Relaxed structures: P-3m1 HfS2(0001) on I-42d AgAlS2(101)

11 cells of HfS2(0001) on 4 of AgAlS2(101), with [1-100] along [11-1]; the film is strained by +4.1% and +2.7% in the plane and −2.1% along its normal. The learned potential PET-MAD placed the film on the substrate, for up to three pairs of terminations. DFT then relaxed up to 6 Å on each side of the interface, with the rest of the substrate held and the rest of the film rigid, and the same atoms of each slab alone.

The interface (32 Ag, 32 Al, 44 Hf and 152 S atoms), relaxed in r2SCAN+rVV10:
260
Lattice="-2.8537 5.8781 0 -17.1225 -11.7561 0 0 0 56" pbc="T T F"
S -15.762 -5.525 7.368
S -10.054 -5.525 7.368
S -7.201 0.353 7.368
S -1.493 0.353 7.368
S -18.745 -7.783 8.169
S -13.037 -7.783 8.169
S -10.184 -1.905 8.169
S -4.476 -1.905 8.169
Al -16.76 -3.907 8.384
Al -11.052 -3.907 8.384
Al -8.199 1.971 8.384
Al -2.491 1.971 8.384
Al -14.292 -6.083 8.919
Al -11.438 -0.205 8.919
Al -5.731 -0.205 8.919
Al -2.877 5.673 8.919
S -15.807 -10.156 9.44
S -12.953 -4.277 9.44
S -7.246 -4.277 9.44
S -4.392 1.601 9.44
Ag -17.258 -8.171 10.179
Ag -14.404 -2.293 10.179
Ag -8.697 -2.293 10.179
Ag -5.843 3.585 10.179
S -15.432 -6.502 10.848
S -9.724 -6.502 10.848
S -6.87 -0.624 10.848
S -1.163 -0.624 10.848
Ag -17.117 -4.684 11.428
Ag -11.41 -4.684 11.428
Ag -8.556 1.194 11.428
Ag -2.849 1.194 11.428
S -18.549 -8.621 12.317
S -12.842 -8.621 12.317
S -9.988 -2.743 12.317
S -4.281 -2.743 12.317
Al -14.269 -6.927 12.721
Al -11.415 -1.049 12.721
Al -5.707 -1.049 12.721
Al -2.854 4.829 12.721
S -18.801 -5.111 13.345
S -13.094 -5.112 13.345
S -10.24 0.767 13.345
S -4.532 0.767 13.345
Al -17.122 -9.174 13.968
Al -14.269 -3.296 13.968
Al -8.561 -3.296 13.968
Al -5.707 2.583 13.968
S -15.696 -7.48 14.372
S -12.842 -1.602 14.372
S -7.134 -1.602 14.372
S -4.281 4.276 14.372
Ag -17.122 -5.542 15.216
Ag -11.415 -5.542 15.216
Ag -8.561 0.336 15.216
Ag -2.854 0.336 15.216
S -15.444 -3.726 15.839
S -9.736 -3.726 15.839
S -6.883 2.152 15.839
S -1.175 2.152 15.839
Ag -14.269 -7.788 16.463
Ag -11.415 -1.91 16.463
Ag -5.707 -1.91 16.463
Ag -2.854 3.968 16.463
S -18.549 -5.85 17.307
S -12.842 -5.85 17.307
S -9.988 0.028 17.307
S -4.281 0.028 17.307
Al -17.122 -10.034 17.711
Al -14.269 -4.156 17.711
Al -8.561 -4.156 17.711
Al -5.707 1.722 17.711
S -15.947 -8.219 18.334
S -13.094 -2.341 18.334
S -7.386 -2.341 18.334
S -4.532 3.538 18.334
Al -17.122 -6.403 18.958
Al -11.415 -6.403 18.958
Al -8.561 -0.525 18.958
Al -2.854 -0.525 18.958
S -15.696 -4.709 19.362
S -9.988 -4.709 19.362
S -7.134 1.169 19.362
S -1.427 1.169 19.362
Ag -14.269 -8.649 20.206
Ag -11.415 -2.771 20.206
Ag -5.707 -2.771 20.206
Ag -2.854 3.107 20.206
S -18.298 -6.833 20.829
S -12.59 -6.833 20.829
S -9.737 -0.955 20.829
S -4.029 -0.955 20.829
Ag -17.081 -10.867 21.438
Ag -14.246 -4.997 21.467
Ag -8.605 -5.046 21.505
Ag -5.744 0.818 21.468
S -15.669 -8.933 22.298
S -7.143 -3.076 22.283
S -12.836 -3.021 22.279
S -4.291 2.765 22.272
Al -17.119 -7.28 22.701
Al -11.452 -7.268 22.728
Al -8.591 -1.412 22.713
Al -2.858 -1.427 22.685
S -16 -5.42 23.272
S -7.433 0.43 23.332
S -1.689 0.406 23.252
S -10.34 -5.403 23.36
Al -2.881 2.209 23.948
Al -14.329 -9.51 24.031
Al -11.532 -3.579 24.038
Al -5.777 -3.631 23.999
S -4.338 -1.88 24.347
S -18.565 -7.841 24.356
S -12.855 -7.81 24.416
S -10.048 -1.867 24.386
Ag -16.864 -11.479 24.723
Ag -14.033 -5.557 24.708
Ag -8.361 -5.445 24.777
Ag -5.483 0.404 24.806
S -15.223 -10.109 25.938
S -6.67 -4.128 25.936
S -12.564 -4.039 25.914
S -3.681 1.651 25.925
Ag -5.514 3.191 25.88
Ag -8.351 -2.372 26.103
Ag -17.423 -9.058 26.193
Ag -14.183 -2.254 26.437
S -11.74 -6.665 28.528
S -15.131 -8.246 28.629
S -18.218 -6.15 28.613
S -8.369 -5.081 28.622
S -14.885 -4.548 28.574
S -11.419 -2.918 28.631
S -8.117 -1.335 28.568
S -4.755 0.249 28.616
S -1.319 1.92 28.556
S -7.82 2.428 28.623
S -4.513 4.038 28.559
Hf -13.627 -2.748 29.902
Hf -0.39 -0.07 29.942
Hf -3.533 2.07 29.93
Hf -17.267 -8.066 30.027
Hf -13.919 -6.484 29.976
Hf -10.502 -4.864 29.998
Hf -17.02 -4.325 29.979
Hf -7.135 -3.288 29.988
Hf -3.786 -1.661 30.017
Hf -10.28 -1.137 30.013
Hf -6.889 0.477 29.974
S -12.919 -8.428 31.331
S -12.688 -4.703 31.326
S -2.554 0.151 31.332
S -2.344 3.844 31.343
S -16.331 -10.053 31.366
S -16.054 -6.272 31.38
S -9.289 -3.1 31.378
S -5.964 -1.495 31.373
S -12.456 -0.977 31.358
S -9.041 0.643 31.372
S -5.654 2.249 31.356
S -15.102 -8.242 34.376
S -11.73 -6.639 34.376
S -18.215 -6.105 34.376
S -8.357 -5.036 34.376
S -14.843 -4.502 34.376
S -11.47 -2.899 34.376
S -8.098 -1.296 34.376
S -4.725 0.307 34.376
S -1.352 1.911 34.376
S -7.838 2.445 34.376
S -4.466 4.048 34.376
Hf -17.261 -8.058 35.754
Hf -13.889 -6.455 35.754
Hf -10.516 -4.852 35.754
Hf -17.002 -4.318 35.754
Hf -7.143 -3.249 35.754
Hf -13.629 -2.715 35.754
Hf -3.771 -1.646 35.754
Hf -10.257 -1.112 35.754
Hf -0.398 -0.043 35.754
Hf -6.884 0.492 35.754
Hf -3.511 2.095 35.754
S -16.309 -10.012 37.133
S -12.937 -8.409 37.133
S -16.05 -6.272 37.133
S -12.677 -4.668 37.133
S -9.305 -3.065 37.133
S -5.932 -1.462 37.133
S -12.418 -0.928 37.133
S -2.56 0.141 37.133
S -9.045 0.675 37.133
S -5.673 2.278 37.133
S -2.3 3.881 37.133
S -15.102 -8.242 40.135
S -11.73 -6.639 40.135
S -18.215 -6.105 40.135
S -8.357 -5.036 40.135
S -14.843 -4.502 40.135
S -11.47 -2.899 40.135
S -8.098 -1.296 40.135
S -4.725 0.307 40.135
S -1.352 1.911 40.135
S -7.838 2.445 40.135
S -4.466 4.048 40.135
Hf -17.261 -8.058 41.513
Hf -13.889 -6.455 41.513
Hf -10.516 -4.852 41.513
Hf -17.002 -4.318 41.513
Hf -7.143 -3.249 41.513
Hf -13.629 -2.715 41.513
Hf -3.771 -1.646 41.513
Hf -10.257 -1.112 41.513
Hf -0.398 -0.043 41.513
Hf -6.884 0.492 41.513
Hf -3.511 2.095 41.513
S -16.309 -10.012 42.892
S -12.937 -8.409 42.892
S -16.05 -6.272 42.892
S -12.677 -4.668 42.892
S -9.305 -3.065 42.892
S -5.932 -1.462 42.892
S -12.418 -0.928 42.892
S -2.56 0.141 42.892
S -9.045 0.675 42.892
S -5.673 2.278 42.892
S -2.3 3.881 42.892
S -15.098 -8.23 45.902
S -11.725 -6.627 45.902
S -18.211 -6.093 45.902
S -8.353 -5.024 45.902
S -14.839 -4.49 45.902
S -11.466 -2.887 45.902
S -8.093 -1.284 45.902
S -4.721 0.32 45.902
S -1.348 1.923 45.902
S -7.834 2.457 45.902
S -4.461 4.06 45.902
Hf -17.258 -8.052 47.277
Hf -13.886 -6.449 47.277
Hf -10.513 -4.846 47.277
Hf -16.999 -4.312 47.277
Hf -7.14 -3.243 47.277
Hf -13.626 -2.709 47.277
Hf -3.768 -1.64 47.277
Hf -10.254 -1.105 47.277
Hf -0.395 -0.037 47.277
Hf -6.881 0.498 47.277
Hf -3.508 2.101 47.277
S -16.303 -10 48.653
S -12.93 -8.396 48.653
S -16.043 -6.259 48.653
S -12.671 -4.656 48.653
S -9.298 -3.053 48.653
S -5.925 -1.45 48.653
S -12.411 -0.915 48.653
S -2.553 0.153 48.653
S -9.039 0.688 48.653
S -5.666 2.291 48.653
S -2.293 3.894 48.653

The strained slab of P-3m1 HfS2(0001) alone (44 Hf and 88 S atoms), relaxed in r2SCAN+rVV10:
132
Lattice="-2.8537 5.8781 0 -17.1225 -11.7561 0 0 0 33.6" pbc="T T F"
S -15.107 -8.261 6.787
S -11.734 -6.658 6.787
S -18.22 -6.123 6.787
S -8.361 -5.055 6.787
S -14.847 -4.52 6.787
S -11.475 -2.917 6.787
S -8.102 -1.314 6.787
S -4.729 0.289 6.787
S -1.357 1.892 6.787
S -7.842 2.427 6.787
S -4.47 4.03 6.787
Hf -17.265 -8.078 8.164
Hf -13.892 -6.475 8.164
Hf -10.52 -4.872 8.164
Hf -17.006 -4.337 8.164
Hf -7.147 -3.269 8.164
Hf -13.633 -2.734 8.164
Hf -3.775 -1.666 8.164
Hf -10.26 -1.131 8.164
Hf -0.402 -0.062 8.164
Hf -6.888 0.472 8.164
Hf -3.515 2.075 8.164
S -16.311 -10.031 9.538
S -12.939 -8.428 9.538
S -16.052 -6.291 9.538
S -12.68 -4.687 9.538
S -9.307 -3.084 9.538
S -5.934 -1.481 9.538
S -12.42 -0.947 9.538
S -2.562 0.122 9.538
S -9.047 0.656 9.538
S -5.675 2.259 9.538
S -2.302 3.863 9.538
S -15.105 -8.249 12.535
S -11.732 -6.646 12.535
S -18.218 -6.111 12.535
S -8.36 -5.042 12.535
S -14.846 -4.508 12.535
S -11.473 -2.905 12.535
S -8.1 -1.302 12.535
S -4.728 0.301 12.535
S -1.355 1.904 12.535
S -7.841 2.439 12.535
S -4.468 4.042 12.535
Hf -17.264 -8.065 13.914
Hf -13.891 -6.461 13.914
Hf -10.519 -4.858 13.914
Hf -17.005 -4.324 13.914
Hf -7.146 -3.255 13.914
Hf -13.632 -2.721 13.914
Hf -3.774 -1.652 13.914
Hf -10.259 -1.118 13.914
Hf -0.401 -0.049 13.914
Hf -6.887 0.485 13.914
Hf -3.514 2.088 13.914
S -16.312 -10.018 15.293
S -12.94 -8.415 15.293
S -16.053 -6.278 15.293
S -12.68 -4.675 15.293
S -9.308 -3.072 15.293
S -5.935 -1.469 15.293
S -12.421 -0.934 15.293
S -2.562 0.135 15.293
S -9.048 0.669 15.293
S -5.676 2.272 15.293
S -2.303 3.875 15.293
S -15.105 -8.249 18.294
S -11.732 -6.646 18.294
S -18.218 -6.111 18.294
S -8.36 -5.042 18.294
S -14.846 -4.508 18.294
S -11.473 -2.905 18.294
S -8.1 -1.302 18.294
S -4.728 0.301 18.294
S -1.355 1.904 18.294
S -7.841 2.439 18.294
S -4.468 4.042 18.294
Hf -17.264 -8.065 19.673
Hf -13.891 -6.461 19.673
Hf -10.519 -4.858 19.673
Hf -17.005 -4.324 19.673
Hf -7.146 -3.255 19.673
Hf -13.632 -2.721 19.673
Hf -3.774 -1.652 19.673
Hf -10.259 -1.118 19.673
Hf -0.401 -0.049 19.673
Hf -6.887 0.485 19.673
Hf -3.514 2.088 19.673
S -16.312 -10.018 21.051
S -12.94 -8.415 21.051
S -16.053 -6.278 21.051
S -12.68 -4.675 21.051
S -9.308 -3.072 21.051
S -5.935 -1.469 21.051
S -12.421 -0.934 21.051
S -2.562 0.135 21.051
S -9.048 0.669 21.051
S -5.676 2.272 21.051
S -2.303 3.875 21.051
S -15.101 -8.237 24.061
S -11.728 -6.633 24.061
S -18.214 -6.099 24.061
S -8.356 -5.03 24.061
S -14.841 -4.496 24.061
S -11.469 -2.893 24.061
S -8.096 -1.29 24.061
S -4.724 0.313 24.061
S -1.351 1.917 24.061
S -7.837 2.451 24.061
S -4.464 4.054 24.061
Hf -17.261 -8.058 25.437
Hf -13.888 -6.455 25.437
Hf -10.516 -4.852 25.437
Hf -17.002 -4.318 25.437
Hf -7.143 -3.249 25.437
Hf -13.629 -2.715 25.437
Hf -3.771 -1.646 25.437
Hf -10.256 -1.112 25.437
Hf -0.398 -0.043 25.437
Hf -6.884 0.491 25.437
Hf -3.511 2.095 25.437
S -16.305 -10.006 26.813
S -12.933 -8.403 26.813
S -16.046 -6.265 26.813
S -12.673 -4.662 26.813
S -9.301 -3.059 26.813
S -5.928 -1.456 26.813
S -12.414 -0.922 26.813
S -2.556 0.147 26.813
S -9.041 0.682 26.813
S -5.669 2.285 26.813
S -2.296 3.888 26.813

The interface (32 Ag, 32 Al, 44 Hf and 152 S atoms), relaxed in r2SCAN+rVV10:
260
Lattice="-2.8537 5.8781 0 -17.1225 -11.7561 0 0 0 56" pbc="T T F"
S -15.119 -9.18 7.466
S -12.265 -3.302 7.466
S -6.558 -3.302 7.466
S -3.704 2.576 7.466
Ag -16.924 -10.603 7.944
Ag -14.07 -4.725 7.944
Ag -8.363 -4.724 7.944
Ag -5.509 1.154 7.944
Ag -16.824 -7.869 8.725
Ag -13.97 -1.991 8.725
Ag -8.263 -1.991 8.725
Ag -5.409 3.887 8.725
S -15.82 -5.591 9.272
S -10.113 -5.591 9.272
S -7.259 0.287 9.272
S -1.552 0.287 9.272
Al -14.345 -9.648 9.485
Al -11.491 -3.77 9.485
Al -5.784 -3.77 9.485
Al -2.93 2.108 9.485
S -18.822 -7.872 10.211
S -13.115 -7.872 10.211
S -10.261 -1.994 10.211
S -4.554 -1.994 10.211
Al -14.264 -6.038 10.863
Al -11.41 -0.16 10.863
Al -5.703 -0.16 10.863
Al -2.849 5.718 10.863
S -15.688 -10.221 11.248
S -12.834 -4.343 11.248
S -7.127 -4.343 11.248
S -4.273 1.535 11.248
Ag -17.144 -8.303 12.085
Ag -14.29 -2.425 12.085
Ag -8.582 -2.425 12.085
Ag -5.729 3.453 12.085
S -15.444 -6.497 12.721
S -9.737 -6.497 12.721
S -6.883 -0.619 12.721
S -1.175 -0.619 12.721
Ag -17.122 -4.681 13.344
Ag -11.415 -4.681 13.344
Ag -8.561 1.197 13.344
Ag -2.854 1.197 13.344
S -18.549 -8.621 14.188
S -12.842 -8.621 14.188
S -9.988 -2.743 14.188
S -4.281 -2.743 14.188
Al -14.269 -6.927 14.592
Al -11.415 -1.049 14.592
Al -5.707 -1.049 14.592
Al -2.854 4.829 14.592
S -18.801 -5.111 15.216
S -13.094 -5.112 15.216
S -10.24 0.767 15.216
S -4.532 0.767 15.216
Al -17.122 -9.174 15.839
Al -14.269 -3.296 15.839
Al -8.561 -3.296 15.839
Al -5.707 2.583 15.839
S -15.696 -7.48 16.243
S -12.842 -1.602 16.243
S -7.134 -1.602 16.243
S -4.281 4.276 16.243
Ag -17.122 -5.542 17.087
Ag -11.415 -5.542 17.087
Ag -8.561 0.336 17.087
Ag -2.854 0.336 17.087
S -15.444 -3.726 17.71
S -9.736 -3.726 17.71
S -6.883 2.152 17.71
S -1.175 2.152 17.71
Ag -14.269 -7.788 18.334
Ag -11.415 -1.91 18.334
Ag -5.707 -1.91 18.334
Ag -2.854 3.968 18.334
S -18.549 -5.85 19.178
S -12.842 -5.85 19.178
S -9.988 0.028 19.178
S -4.281 0.028 19.178
Al -17.122 -10.034 19.582
Al -14.269 -4.156 19.582
Al -8.561 -4.156 19.582
Al -5.707 1.722 19.582
S -15.947 -8.219 20.205
S -13.094 -2.341 20.205
S -7.386 -2.341 20.205
S -4.532 3.538 20.205
Al -17.122 -6.403 20.829
Al -11.415 -6.403 20.829
Al -8.561 -0.525 20.829
Al -2.854 -0.525 20.829
S -15.754 -4.671 21.206
S -10.004 -4.699 21.232
S -1.489 1.229 21.215
S -7.126 1.167 21.275
Ag -11.4 -2.74 22.107
Ag -14.382 -8.667 22.183
Ag -5.779 -2.775 22.191
Ag -3.069 3.074 22.295
S -12.634 -6.864 22.627
S -18.266 -6.937 22.715
S -3.996 -0.987 22.689
S -9.793 -0.872 22.664
Ag -17.343 -11.266 23.256
Ag -14.489 -5.278 23.291
Ag -8.684 -5.014 23.402
Ag -5.852 0.675 23.5
S -13.062 -3.255 23.958
S -15.891 -9.241 24.122
S -7.344 -3.025 24.24
Al -11.459 -7.296 24.5
S -4.378 2.629 24.454
Al -17.059 -7.331 24.585
Al -2.882 -1.394 24.63
Al -8.729 -1.247 24.631
Al -11.172 -3.616 25.015
Al -13.933 -9.554 25.073
S -10.265 -5.586 25.314
S -15.838 -5.636 25.37
S -1.583 0.281 25.361
S -7.575 0.508 25.443
Al -5.704 -3.397 25.712
Al -2.665 2.158 25.854
S -12.988 -7.851 25.974
S -10.346 -1.894 25.991
S -4.613 -1.543 25.987
S -18.511 -7.812 26.24
S -15.928 -7.817 28.342
S -19.397 -5.518 28.286
S -2.747 2.065 28.273
S -6.187 -3.166 28.445
S -2.739 -1.53 28.502
S -5.93 0.68 28.525
S -15.89 -4.08 28.593
S -12.805 -6.207 28.671
S -9.511 -4.669 28.651
S -12.599 -2.51 28.657
S -9.256 -0.933 28.674
Hf -18.335 -7.693 29.048
Hf -4.898 -1.244 29.793
Hf -1.461 0.238 29.808
Hf -15.265 -9.823 29.869
Hf -4.736 2.462 29.942
Hf -15.029 -6.054 29.965
Hf -8.328 -2.897 29.997
Hf -14.771 -2.313 30.029
Hf -11.412 -0.723 30.041
Hf -8.028 0.807 29.98
Hf -11.672 -4.462 30.066
S -17.568 -9.494 30.917
S -17.327 -6.058 30.991
S -3.225 4.208 30.961
S -3.644 0.491 31.191
S -14.13 -8.058 31.339
S -6.984 -1.128 31.285
S -6.855 2.682 31.278
S -10.693 -6.425 31.432
S -7.299 -4.796 31.38
S -13.842 -4.289 31.409
S -10.42 -2.674 31.418
S -16.232 -7.843 34.315
S -12.859 -6.24 34.315
S -19.345 -5.706 34.315
S -9.486 -4.637 34.315
S -15.972 -4.103 34.315
S -6.114 -3.034 34.315
S -12.6 -2.5 34.315
S -2.741 -1.431 34.315
S -9.227 -0.897 34.315
S -5.855 0.706 34.315
S -2.482 2.31 34.315
Hf -15.278 -9.797 35.693
Hf -18.391 -7.659 35.693
Hf -15.018 -6.056 35.693
Hf -11.646 -4.453 35.693
Hf -8.273 -2.85 35.693
Hf -14.759 -2.316 35.693
Hf -4.9 -1.247 35.693
Hf -11.386 -0.713 35.693
Hf -1.528 0.356 35.693
Hf -8.014 0.891 35.693
Hf -4.641 2.494 35.693
S -17.439 -9.613 37.072
S -14.066 -8.01 37.072
S -10.694 -6.407 37.072
S -17.18 -5.873 37.072
S -7.321 -4.804 37.072
S -13.807 -4.269 37.072
S -10.434 -2.666 37.072
S -7.062 -1.063 37.072
S -3.689 0.54 37.072
S -6.802 2.677 37.072
S -3.43 4.28 37.072
S -16.232 -7.843 40.074
S -12.859 -6.24 40.074
S -19.345 -5.706 40.074
S -9.486 -4.637 40.074
S -15.972 -4.103 40.074
S -6.114 -3.034 40.074
S -12.6 -2.5 40.074
S -2.741 -1.431 40.074
S -9.227 -0.897 40.074
S -5.855 0.706 40.074
S -2.482 2.31 40.074
Hf -15.278 -9.797 41.452
Hf -18.391 -7.659 41.452
Hf -15.018 -6.056 41.452
Hf -11.646 -4.453 41.452
Hf -8.273 -2.85 41.452
Hf -14.759 -2.316 41.452
Hf -4.9 -1.247 41.452
Hf -11.386 -0.713 41.452
Hf -1.528 0.356 41.452
Hf -8.014 0.891 41.452
Hf -4.641 2.494 41.452
S -17.439 -9.613 42.831
S -14.066 -8.01 42.831
S -10.694 -6.407 42.831
S -17.18 -5.873 42.831
S -7.321 -4.804 42.831
S -13.807 -4.269 42.831
S -10.434 -2.666 42.831
S -7.062 -1.063 42.831
S -3.689 0.54 42.831
S -6.802 2.677 42.831
S -3.43 4.28 42.831
S -16.228 -7.831 45.841
S -12.855 -6.228 45.841
S -19.341 -5.694 45.841
S -9.482 -4.625 45.841
S -15.968 -4.091 45.841
S -6.11 -3.022 45.841
S -12.595 -2.488 45.841
S -2.737 -1.419 45.841
S -9.223 -0.884 45.841
S -5.85 0.719 45.841
S -2.478 2.322 45.841
Hf -15.275 -9.791 47.216
Hf -18.388 -7.653 47.216
Hf -15.015 -6.05 47.216
Hf -11.643 -4.447 47.216
Hf -8.27 -2.844 47.216
Hf -14.756 -2.31 47.216
Hf -4.897 -1.241 47.216
Hf -11.383 -0.706 47.216
Hf -1.525 0.362 47.216
Hf -8.011 0.897 47.216
Hf -4.638 2.5 47.216
S -17.432 -9.601 48.592
S -14.06 -7.997 48.592
S -10.687 -6.394 48.592
S -17.173 -5.86 48.592
S -7.314 -4.791 48.592
S -13.8 -4.257 48.592
S -10.428 -2.654 48.592
S -7.055 -1.051 48.592
S -3.682 0.552 48.592
S -6.795 2.69 48.592
S -3.423 4.293 48.592
